Relaxed structures: Fm-3m Cs2ZrCl6(110) on Fd-3m Lu2Ti2O7(110)

1 cell of Cs2ZrCl6(110) on 1 of Lu2Ti2O7(110), with [1-10] along [1-10]; the film is strained by −3.7% and −3.7% in the plane and +3.4% along its normal. The learned potential PET-MAD placed the film on the substrate, for up to three pairs of terminations. DFT then relaxed up to 6 Å on each side of the interface, with the rest of the substrate held and the rest of the film rigid, and the same atoms of each slab alone.

The interface (30 Cl, 10 Cs, 24 Lu, 84 O, 24 Ti and 5 Zr atoms), relaxed in r2SCAN+rVV10:
177
Lattice="7.0265 0 0 0 9.937 0 0 0 53.76" pbc="T T F"
O 1.916 7.409 6.616
O 5.103 7.409 6.612
Ti 3.511 8.386 6.909
Lu 7.025 8.839 6.945
O 2.132 9.895 7.085
O 4.899 9.895 7.088
O 0.001 0.979 8.051
O 3.514 1.992 8.421
O 7.024 4.833 8.432
Ti 1.836 1.094 8.53
Ti 5.19 1.095 8.529
O 3.51 5.107 8.551
Lu 1.76 6.287 8.589
Lu 5.262 6.286 8.59
O 3.513 7.898 8.633
O 7.024 7.701 8.653
O 1.466 2.564 9.858
O 5.559 2.562 9.864
Lu 3.515 3.628 10.017
Ti 0 3.838 9.99
O 1.921 9.927 9.979
O 5.104 9.928 9.978
Ti 3.514 8.68 10.458
O 1.419 5.017 10.624
O 5.603 5.015 10.62
Lu 0.001 8.559 10.563
O 2.077 7.5 10.692
O 4.949 7.501 10.695
O 3.513 2.57 12.008
O 3.51 9.61 12.045
O 7.024 0.06 12.131
Lu 1.696 1.398 12.063
Lu 5.332 1.404 12.059
O 0 2.934 12.053
O 3.515 5.457 12.135
Ti 1.768 6.138 12.106
Ti 5.266 6.137 12.107
O 0.001 7.045 12.128
O 1.467 4.968 13.564
O 5.559 4.968 13.564
O 2.046 7.453 13.564
O 4.981 7.453 13.564
Ti 0 3.726 13.854
Lu 3.513 3.726 13.854
Lu 0 8.695 13.854
Ti 3.513 8.695 13.854
O 2.046 0 14.143
O 4.981 0 14.143
O 1.467 2.484 14.143
O 5.559 2.484 14.143
O 0 0.409 15.61
Ti 1.757 1.242 15.61
Ti 5.27 1.242 15.61
O 3.513 2.075 15.61
O 0 4.559 15.61
O 3.513 4.968 15.61
Lu 1.757 6.211 15.61
Lu 5.27 6.211 15.61
O 0 7.453 15.61
O 3.513 7.862 15.61
O 2.046 0 17.078
O 4.981 0 17.078
O 1.467 2.484 17.078
O 5.559 2.484 17.078
Ti 0 3.726 17.367
Lu 3.513 3.726 17.367
Lu 0 8.695 17.367
Ti 3.513 8.695 17.367
O 1.467 4.968 17.656
O 5.559 4.968 17.656
O 2.046 7.453 17.656
O 4.981 7.453 17.656
O 0 0 19.123
Lu 1.757 1.242 19.123
Lu 5.27 1.242 19.123
O 3.513 2.484 19.123
O 0 2.893 19.123
O 3.513 5.378 19.123
Ti 1.757 6.211 19.123
Ti 5.27 6.211 19.123
O 0 7.044 19.123
O 3.513 9.528 19.123
O 1.467 4.968 20.591
O 5.559 4.968 20.591
O 2.046 7.453 20.591
O 4.981 7.453 20.591
Ti 0 3.726 20.88
Lu 3.513 3.726 20.88
Lu 0 8.695 20.88
Ti 3.513 8.695 20.88
O 2.046 0 21.169
O 4.981 0 21.169
O 1.467 2.484 21.169
O 5.559 2.484 21.169
O 0 0.486 22.578
Ti 1.753 1.178 22.619
Ti 5.277 1.177 22.619
O 3.513 2.099 22.605
O 3.514 5.035 22.588
O 0.001 4.651 22.661
Lu 1.826 6.376 22.664
Lu 5.199 6.379 22.668
O 0.001 7.532 22.705
O 3.513 7.887 22.67
O 1.453 2.533 24.038
O 5.573 2.534 24.038
O 2.07 0.036 24.098
O 4.952 0.039 24.097
Lu 3.513 3.614 24.179
Ti 0 3.72 24.235
O 1.592 4.965 24.7
O 5.436 4.967 24.698
Lu 0.005 8.597 24.681
Ti 3.513 8.814 24.716
O 2.05 7.529 24.838
O 4.98 7.532 24.837
O 0 2.891 26.024
O 7.025 0.164 26.114
Lu 1.759 1.329 26.071
Lu 5.265 1.329 26.069
O 3.512 2.748 26.085
Ti 1.683 6.066 26.163
Ti 5.347 6.07 26.16
O 0.003 6.928 26.188
O 3.513 9.856 26.242
O 3.516 5.825 26.583
O 1.391 4.879 27.583
O 5.641 4.886 27.582
Ti 0.001 3.388 27.721
Lu 3.526 3.948 27.801
O 1.523 2.371 28.086
O 5.491 2.383 28.083
Cl 1.761 8.066 28.436
Cl 5.269 8.068 28.435
Cl 3.516 5.508 30.141
Zr 3.515 8.131 30.112
Cs 0.001 0.65 30.182
Cl 3.514 0.598 30.232
Cs 0.003 5.663 30.347
Cl 1.823 8.02 31.94
Cl 5.208 8.02 31.94
Cl 1.734 3.108 32.205
Cl 5.298 3.108 32.206
Cs 3.517 0.513 33.951
Cl 0.003 0.625 33.959
Zr 0.003 3.087 33.975
Cl 0.004 5.556 34.001
Cs 3.517 5.655 33.983
Cl 1.731 3.083 35.735
Cl 5.302 3.085 35.735
Cl 1.789 8.053 35.971
Cl 5.245 8.051 35.971
Cs 0.003 0.648 37.738
Cl 3.519 0.571 37.739
Cs 0.004 5.519 37.741
Cl 3.514 5.596 37.739
Zr 3.517 8.052 37.739
Cl 1.789 8.053 39.507
Cl 5.244 8.051 39.508
Cl 1.731 3.082 39.743
Cl 5.302 3.084 39.743
Cs 3.52 0.499 41.549
Cl 0 0.623 41.509
Zr 0.005 3.086 41.498
Cl 0.005 5.548 41.51
Cs 3.521 5.668 41.548
Cl 1.731 3.08 43.273
Cl 5.306 3.084 43.276
Cl 1.819 8.049 43.594
Cl 5.217 8.05 43.594
Cs 0.009 0.583 45.214
Cs 0.008 5.577 45.227
Cl 3.52 0.594 45.359
Cl 3.517 5.572 45.356
Zr 3.519 8.051 45.441
Cl 5.289 8.046 47.103
Cl 1.745 8.053 47.097

The strained slab of Fm-3m Cs2ZrCl6(110) alone (30 Cl, 10 Cs and 5 Zr atoms), relaxed in r2SCAN+rVV10:
45
Lattice="7.0265 0 0 0 9.937 0 0 0 32" pbc="T T F"
Cl 1.738 8.076 6.659
Cl 5.293 8.073 6.656
Zr 3.517 8.074 8.308
Cl 3.518 0.615 8.414
Cl 3.516 5.597 8.413
Cs 0.005 0.615 8.528
Cs 0.005 5.591 8.524
Cl 1.811 8.074 10.162
Cl 5.224 8.072 10.161
Cl 1.733 3.104 10.462
Cl 5.302 3.107 10.461
Cs 3.518 0.516 12.188
Cl 0.002 0.642 12.226
Zr 0.004 3.106 12.24
Cl 0.005 5.57 12.226
Cs 3.518 5.695 12.189
Cl 1.731 3.105 13.995
Cl 5.302 3.107 13.995
Cl 1.789 8.075 14.231
Cl 5.245 8.072 14.231
Cl 3.519 0.592 15.998
Cs 0.003 0.67 15.998
Cs 0.004 5.54 16
Cl 3.514 5.618 15.999
Zr 3.517 8.074 15.999
Cl 1.789 8.075 17.767
Cl 5.244 8.073 17.767
Cl 1.732 3.104 18.003
Cl 5.302 3.106 18.003
Cs 3.52 0.521 19.809
Cl 0 0.645 19.768
Zr 0.005 3.107 19.758
Cl 0.005 5.57 19.77
Cs 3.521 5.69 19.808
Cl 1.732 3.102 21.533
Cl 5.307 3.106 21.536
Cl 1.819 8.07 21.854
Cl 5.218 8.071 21.854
Cs 0.009 0.605 23.474
Cs 0.008 5.598 23.487
Cl 3.52 0.615 23.619
Cl 3.518 5.593 23.616
Zr 3.519 8.073 23.701
Cl 1.745 8.075 25.357
Cl 5.289 8.068 25.363
